Relaxed structures from a DFT study of the fcc Cu(111) / about 10 Å of melt-quenched TaN / fcc Cu(111) junction

They can include metastable forms and reference structures, such as a clean host or a free molecule. Learned potentials proposed many of the starting structures, and made any amorphous part.

One of the parted halves (Cu70N32Ta32), relaxed in r2SCAN with the first 28 atoms held:
134
Lattice="8.7588 0 0 2.1897 8.8496 0 0 0 42" pbc="T T F"
Cu 1.452 0.886 33.458
Cu 5.832 0.886 33.458
Cu 3.642 2.15 33.458
Cu 8.021 2.15 33.458
Cu 1.452 3.414 33.458
Cu 5.832 3.414 33.458
Cu 3.642 4.679 33.458
Cu 8.021 4.679 33.458
Cu 5.832 5.943 33.458
Cu 10.211 5.943 33.458
Cu 3.642 7.207 33.458
Cu 8.021 7.207 33.458
Cu 5.832 8.471 33.458
Cu 10.211 8.471 33.458
Cu 4.372 0.886 35.523
Cu 8.751 0.886 35.523
Cu 2.182 2.15 35.523
Cu 6.562 2.15 35.523
Cu 4.372 3.414 35.523
Cu 8.751 3.414 35.523
Cu 2.182 4.679 35.523
Cu 6.562 4.679 35.523
Cu 4.372 5.943 35.523
Cu 8.751 5.943 35.523
Cu 2.182 7.207 35.523
Cu 6.562 7.207 35.523
Cu 4.372 8.471 35.523
Cu 8.751 8.471 35.523
N 4.441 7.779 16.409
N 5.146 1.352 16.5
N 9.606 4.554 16.784
Ta 0.983 2.579 16.927
Ta 3.446 0.45 17.229
N 8.303 1.224 17.157
N 2.977 2.737 17.177
N 9.618 7.451 17.239
N 6.405 4.684 17.258
Ta 8.132 5.897 17.289
Ta 2.776 8.292 17.296
N 6.887 7.547 17.471
Ta 6.422 0.396 17.641
Ta 4.978 3.174 17.557
Ta 5.02 6.305 17.688
Ta 2.525 4.744 18.019
N 6.53 2.235 18.797
N 3.058 6.718 18.755
N 8.377 5.734 19.215
N 3.472 0.406 19.315
Ta 2.454 2.242 19.263
Ta 8.466 1.631 19.388
Ta 6.923 4.229 19.387
Ta 9.852 7.284 19.423
Ta 6.637 7.242 19.742
N 8.227 8.572 19.709
Ta 3.975 8.19 20.048
Ta 5.073 1.515 20.109
N 2.553 4.132 20.149
Ta 4.498 4.866 20.363
N 10.606 8.776 20.674
Ta 9.504 4.536 20.817
N 7.974 3.158 21.017
N 1.55 1.575 21.093
N 6.433 5.644 21.062
N 9.491 6.431 21.369
N 4.95 3.183 21.502
N 3.91 6.646 21.509
Ta 8.541 8.264 21.892
Ta 2.918 2.772 22.048
Ta 8.514 1.319 22.229
Ta 2.299 6.531 22.55
Ta 6.698 4.202 22.561
Ta 5.682 7.038 22.636
N 1.929 4.443 22.709
Ta 5.607 1.82 22.962
N 10.289 8.338 23.186
N 7.703 7.258 23.597
N 3.779 1.966 23.848
N 8.174 4.37 23.844
N 5.326 5.366 23.843
N 4.775 8.418 23.946
N 0.53 1.961 24.001
N 2.28 6.326 24.628
Ta 1.281 4.544 24.709
Ta 6.792 8.797 24.68
N 6.405 0.904 24.866
Ta 4.626 3.791 24.945
Ta 9.456 7.704 24.935
Ta 2.088 1.363 24.979
Ta 7.545 2.536 24.98
Ta 7.194 5.77 25.017
Ta 4.247 6.775 25.135
N 2.635 3.327 25.571
Cu 5.922 0.939 26.989
Cu 5.939 3.446 27.123
Cu 5.749 8.461 27.095
Cu 3.723 2.118 27.195
Cu 1.479 3.362 27.23
Cu 8.124 4.646 27.178
Cu 5.761 5.927 27.247
Cu 10.159 6.023 27.243
Cu 7.938 7.259 27.156
Cu 3.627 4.744 27.271
Cu 10.25 8.506 27.31
Cu 1.448 0.816 27.385
Cu 8.135 2.124 27.425
Cu 3.582 7.237 27.513
Cu 4.388 0.866 29.226
Cu 6.558 2.141 29.284
Cu 2.214 2.161 29.332
Cu 4.398 3.413 29.269
Cu 2.169 4.702 29.303
Cu 6.592 4.667 29.293
Cu 8.712 5.964 29.304
Cu 6.539 7.198 29.292
Cu 8.725 8.49 29.271
Cu 8.773 0.869 29.443
Cu 8.794 3.436 29.368
Cu 4.378 5.919 29.403
Cu 2.136 7.212 29.428
Cu 4.406 8.473 29.436
Cu 2.932 0.901 31.405
Cu 7.274 0.881 31.402
Cu 5.1 2.139 31.36
Cu 0.738 2.159 31.424
Cu 2.923 3.425 31.377
Cu 7.296 3.398 31.382
Cu 5.119 4.654 31.391
Cu 9.482 4.695 31.399
Cu 2.91 5.933 31.419
Cu 7.286 5.934 31.393
Cu 5.115 7.189 31.428
Cu 9.449 7.213 31.403
Cu 2.921 8.462 31.446
Cu 7.282 8.469 31.362

One of the parted halves (Cu70N32Ta32), relaxed in r2SCAN with the first 28 atoms held:
134
Lattice="8.7588 0 0 2.1897 8.8496 0 0 0 42" pbc="T T F"
Cu 2.92 0 6.5
Cu 7.299 0 6.5
Cu 0.73 1.264 6.5
Cu 5.109 1.264 6.5
Cu 2.92 2.528 6.5
Cu 7.299 2.528 6.5
Cu 5.109 3.793 6.5
Cu 9.489 3.793 6.5
Cu 2.92 5.057 6.5
Cu 7.299 5.057 6.5
Cu 5.109 6.321 6.5
Cu 9.489 6.321 6.5
Cu 2.92 7.585 6.5
Cu 7.299 7.585 6.5
Cu 1.46 0 8.564
Cu 5.839 0 8.564
Cu 3.65 1.264 8.564
Cu 8.029 1.264 8.564
Cu 1.46 2.528 8.564
Cu 5.839 2.528 8.564
Cu 3.65 3.793 8.564
Cu 8.029 3.793 8.564
Cu 1.46 5.057 8.564
Cu 5.839 5.057 8.564
Cu 3.65 6.321 8.564
Cu 8.029 6.321 8.564
Cu 5.839 7.585 8.564
Cu 10.219 7.585 8.564
Cu 0.008 0.007 10.647
Cu 4.385 0.001 10.604
Cu 2.169 1.268 10.589
Cu 6.586 1.272 10.624
Cu 4.381 2.514 10.589
Cu 2.166 3.825 10.611
Cu 6.577 3.795 10.609
Cu 4.364 5.049 10.617
Cu 2.18 6.341 10.637
Cu 6.571 6.317 10.619
Cu 4.369 7.572 10.606
Cu 8.771 7.584 10.636
Cu 8.772 2.549 10.672
Cu 8.765 5.068 10.659
Cu 2.873 2.553 12.563
Cu 5.11 3.757 12.622
Cu 5.074 8.844 12.588
Cu 5.146 1.248 12.666
Cu 0.735 1.263 12.748
Cu 7.296 2.549 12.708
Cu 7.298 5.039 12.693
Cu 2.888 5.101 12.694
Cu 5.1 6.297 12.66
Cu 2.927 7.583 12.744
Cu 7.303 7.586 12.657
Cu 9.493 8.828 12.702
Cu 9.498 3.815 12.829
Cu 9.496 6.317 12.775
Cu 3.599 1.326 14.5
Cu 3.621 3.775 14.559
Cu 5.804 7.66 14.617
Cu 7.941 1.28 14.708
Cu 5.81 4.966 14.713
Cu 7.956 6.306 14.734
Cu 5.779 2.51 14.826
Cu 8.004 3.751 14.898
Cu 3.72 6.305 14.856
Cu 10.223 7.616 14.853
Cu 3.634 8.81 14.89
Cu 8.001 8.842 14.874
Cu 1.448 2.507 14.964
Cu 1.443 5.062 15.023
Ta 3.258 0.557 16.841
Ta 6.033 6.439 16.887
Ta 8.902 0.93 17.025
Ta 3.226 3.826 17.025
N 1.773 5.347 17.132
Ta 9.002 6.714 17.15
N 4.676 2.255 17.428
N 7.074 8.113 17.477
Ta 3.25 6.859 17.604
Ta 9.151 3.783 17.658
N 7.582 5.253 17.709
N 1.908 2.07 17.754
N 4.593 5.246 17.894
N 10.011 8.257 17.979
Ta 5.993 0.815 18.089
Ta 6.116 3.769 18.078
N 7.617 2.25 18.168
Ta 1.453 0.498 19.325
Ta 3.535 2.274 19.293
Ta 6.003 8.048 19.484
N 9.228 4.179 19.615
N 3.924 7.293 19.69
Ta 7.741 5.787 19.796
N 5.093 0.876 19.867
Ta 10.402 7.185 19.904
N 6.437 4.124 20.083
Ta 4.488 5.215 20.064
Ta 8.153 2.431 20.268
N 8.449 0.303 20.388
N 1.562 2.057 20.623
N 3.874 3.399 20.926
N 8.601 7.283 20.97
Ta 1.857 4.032 21.104
N 2.523 5.887 21.472
N 5.574 8.6 21.59
Ta 4.722 1.549 21.84
N 6.882 2.026 21.842
Ta 9.468 8.832 21.984
Ta 3.837 7.384 22.11
Ta 6.563 4.19 22.228
N 5.271 5.88 22.244
Ta 7.004 7.168 22.315
Ta 2.127 1.436 22.598
N 5.05 3.203 23.186
N 1.862 3.508 23.176
N 5.511 0.195 23.295
N 1.963 7.731 23.256
Ta 2.069 5.558 23.761
N 7.717 3.512 23.873
Ta 6.444 1.922 24.188
Ta 5.039 6.191 24.423
Ta 3.668 3.077 24.512
Ta 9.123 8.034 24.594
Ta 3.249 8.64 24.632
Ta 3.951 0.162 24.737
Ta 9.257 2.519 24.691
Ta 8.017 5.317 24.655
N 7.075 7.071 24.729
N 2.267 1.523 24.915
N 3.567 4.988 24.98
N 8.055 0.917 25.172
N 9.674 6.2 25.264
N 4.893 1.829 25.488
N 4.724 7.764 25.605

One of the parted halves (Cu70), relaxed in r2SCAN with the first 28 atoms held:
70
Lattice="8.7588 0 0 2.1897 8.8496 0 0 0 42" pbc="T T F"
Cu 0.972 0.67 33.387
Cu 5.352 0.67 33.387
Cu 3.162 1.934 33.387
Cu 7.542 1.934 33.387
Cu 0.972 3.199 33.387
Cu 5.352 3.199 33.387
Cu 3.162 4.463 33.387
Cu 7.542 4.463 33.387
Cu 5.352 5.727 33.387
Cu 9.731 5.727 33.387
Cu 3.162 6.991 33.387
Cu 7.542 6.991 33.387
Cu 5.352 8.255 33.387
Cu 9.731 8.255 33.387
Cu 3.892 0.67 35.451
Cu 8.271 0.67 35.451
Cu 1.702 1.934 35.451
Cu 6.082 1.934 35.451
Cu 3.892 3.199 35.451
Cu 8.271 3.199 35.451
Cu 1.702 4.463 35.451
Cu 6.082 4.463 35.451
Cu 3.892 5.727 35.451
Cu 8.271 5.727 35.451
Cu 6.082 6.991 35.451
Cu 10.461 6.991 35.451
Cu 3.892 8.255 35.451
Cu 8.271 8.255 35.451
Cu 0.973 0.654 27.226
Cu 5.353 0.654 27.227
Cu 3.163 1.918 27.227
Cu 7.542 1.918 27.227
Cu 0.973 3.183 27.227
Cu 5.352 3.182 27.227
Cu 3.163 4.447 27.227
Cu 7.542 4.447 27.226
Cu 5.352 5.711 27.226
Cu 9.732 5.711 27.227
Cu 3.163 6.975 27.226
Cu 7.542 6.975 27.226
Cu 5.353 8.239 27.226
Cu 9.732 8.239 27.227
Cu 3.895 0.661 29.269
Cu 8.275 0.662 29.269
Cu 1.705 1.926 29.269
Cu 6.085 1.926 29.269
Cu 3.895 3.19 29.269
Cu 8.274 3.19 29.269
Cu 1.705 4.454 29.269
Cu 6.085 4.454 29.269
Cu 3.895 5.719 29.269
Cu 8.274 5.719 29.268
Cu 6.085 6.983 29.269
Cu 10.464 6.983 29.269
Cu 3.895 8.247 29.269
Cu 8.275 8.247 29.269
Cu 2.434 0.666 31.328
Cu 6.813 0.666 31.328
Cu 4.623 1.93 31.328
Cu 9.003 1.93 31.328
Cu 2.434 3.194 31.328
Cu 6.813 3.194 31.328
Cu 4.623 4.458 31.328
Cu 9.003 4.459 31.328
Cu 2.434 5.723 31.328
Cu 6.813 5.723 31.328
Cu 4.623 6.987 31.328
Cu 9.003 6.987 31.328
Cu 2.434 8.251 31.328
Cu 6.813 8.251 31.328
